Relaxed surfaces of Ba2HfGaO5F (I4mm)

Miller indices refer to the conventional cell with roughly a = 5.8 Å, c = 8.4 Å. A slab's termination, or an adsorbate's site, needn't be the most stable one. Unless it was free, the lattice is the bulk crystal's, which may come from another functional.

A (110) slab (6 Ba, 3 F, 3 Ga, 3 Hf and 15 O atoms), relaxed in r2SCAN with the first 10 atoms held:
30
Lattice="5.8523 0 0 -0.293 5.8449 0 0 0 25.9327" pbc="T T F"
O 2.72 2.979 11.933
Ba 2.881 0.043 11.983
O 5.793 0.057 12.032
Ba 5.661 2.965 11.983
Ga 5.66 0.183 13.999
O 1.296 1.482 13.999
O 4.258 1.516 13.999
Hf 2.82 2.884 13.999
F 1.227 4.4 13.999
O 4.144 4.476 13.999
O 5.626 0.215 7.936
Ba 2.912 0.134 8.026
O 2.888 2.819 8.023
Ba 5.571 2.93 8.026
Ga 2.601 3.092 9.91
O 1.186 4.438 9.855
O 1.346 1.558 9.957
O 4.071 4.423 9.957
Hf -0.261 5.814 9.951
F 4.299 1.478 10.075
O 5.808 0.042 16.027
O 2.716 2.983 16.036
Ba 2.889 0.083 16.117
Ba 5.621 2.955 16.117
Ga 2.533 3.157 17.9
F 4.355 1.424 18.016
O 1.171 4.452 17.996
Hf -0.252 5.806 17.979
O 1.4 1.576 18.083
O 4.056 4.368 18.083

A (100) slab (8 Ba, 4 F, 4 Ga, 4 Hf and 20 O atoms), relaxed in r2SCAN:
40
Lattice="5.7039 0 0 0 8.481 0 0 0 27.2779" pbc="T T F"
O 1.306 4.23 8.249
O 1.607 8.422 8.244
Ba 2.77 2.149 8.958
Ba 2.698 6.215 9.029
F 5.52 6.475 9.313
O 5.559 2.019 9.4
Hf 0.155 0.063 9.536
Ga 0.12 3.896 9.554
O 4.203 4.217 10.474
O 4.095 8.38 10.674
O 1.317 4.063 10.99
O 1.338 8.441 11.056
F 2.955 2.095 12.223
Hf 2.924 4.276 12.187
Ba 0.029 6.279 12.222
O 2.856 6.263 12.187
Ga 2.941 8.204 12.192
Ba 0.037 2.03 12.296
O 4.484 4.171 13.544
O 4.423 8.359 13.501
O 1.633 8.412 13.734
O 1.571 4.118 13.777
Ba 2.889 6.271 14.982
Hf 0.072 0.035 15.091
O 0.004 2.023 15.091
Ba 2.881 2.038 15.056
Ga 0.089 3.963 15.086
F 0.103 6.336 15.055
O 4.189 4.2 16.222
O 4.169 8.303 16.288
O 1.243 4.14 16.604
O 1.351 8.457 16.803
Hf 3.007 4.303 17.742
Ga 2.972 8.136 17.724
O 2.707 6.259 17.878
F 2.668 2.234 17.965
Ba 5.55 1.975 18.248
Ba 5.621 6.39 18.32
O 4.459 4.181 19.034
O 4.158 8.47 19.029

A (114) slab (12 Ba, 6 F, 6 Ga, 6 Hf and 30 O atoms), relaxed in r2SCAN with the first 24 atoms held:
60
Lattice="8.0665 0 0 4.0332 9.1132 0 0 0 27.0604" pbc="T T F"
O 8.066 0.194 11.612
O 4.033 0.106 11.659
Ba 6.05 4.716 11.653
Ba 10.083 4.716 11.653
Ga 8.066 7.393 12.412
O 4.033 2.923 12.576
F 8.066 2.949 12.627
O 6.099 7.478 12.574
O 10.033 7.478 12.574
Hf 4.033 7.542 12.696
Ba 2.017 1.146 13.53
Ba 6.05 1.146 13.53
O 4.033 5.649 13.535
O 8.066 5.737 13.489
Ga 4.033 3.823 14.288
O 2.066 3.908 14.451
O 6 3.908 14.451
O 4.033 8.466 14.453
F 8.066 8.492 14.503
Hf 8.066 3.972 14.572
O 8.066 2.079 15.412
O 4.033 2.167 15.366
Ba 6.05 6.689 15.407
Ba 10.083 6.689 15.407
O 8.371 4.569 7.187
Ba 1.668 2.67 7.905
Hf 7.859 5.332 8.818
O 5.827 5.801 8.756
O 10.408 5.91 8.79
F 3.937 0.871 8.914
O 8.2 0.866 8.868
Ga 4.048 5.38 8.958
Ba 10.13 8.44 9.744
O 3.987 3.766 9.766
O 8.08 3.744 9.898
Ba 6.023 8.422 9.922
Ga 8.018 1.818 10.466
O 8.081 6.586 10.552
O 1.969 1.994 10.74
Hf 4.055 1.983 10.786
O 6.106 1.962 10.812
F 4.102 6.525 10.767
Ga 8.07 0.279 16.194
O 1.947 0.332 16.266
O 6.103 0.292 16.329
O 8.054 4.844 16.371
Hf 3.977 0.422 16.523
F 3.993 4.782 16.703
Ba 6.024 3.013 17.134
O 4.003 7.625 17.171
Ba 1.976 2.952 17.309
O 8.138 7.621 17.253
Ga 8.08 5.925 17.936
O 4.139 1.473 18.143
F 7.918 1.418 18.151
O 6.221 5.641 18.339
O 9.916 5.672 18.341
Hf 4.189 6.196 18.461
Ba 10.179 8.713 19.057
O 3.832 7.16 19.99

A (001) slab (6 Ba, 3 F, 3 Ga, 3 Hf and 15 O atoms), relaxed in r2SCAN with the first 10 atoms held:
30
Lattice="5.7039 0 0 0 5.7039 0 0 0 26.644" pbc="T T F"
Ga 2.852 2.852 12.141
O 1.461 1.461 12.324
O 4.243 1.461 12.324
O 1.461 4.243 12.324
O 4.243 4.243 12.324
Hf 0 0 12.461
O 0 0 14.447
Ba 2.852 0 14.464
Ba 0 2.852 14.464
F 2.852 2.852 14.503
Ga 0 0 8.092
O 1.379 1.379 8.201
O 4.325 1.379 8.201
Hf 2.852 2.852 8.202
O 1.379 4.325 8.201
O 4.325 4.325 8.201
Ba 2.852 0 10.062
Ba 0 2.852 10.062
O 2.852 2.852 10.189
F 0 0 10.328
Ga 0 0 16.348
O 1.381 1.381 16.673
O 4.323 1.381 16.673
Hf 2.852 2.852 16.73
O 1.381 4.323 16.673
O 4.323 4.323 16.673
Ba 2.852 0 18.559
Ba 0 2.852 18.559
O 2.852 2.852 18.707
F 0 0 19.05
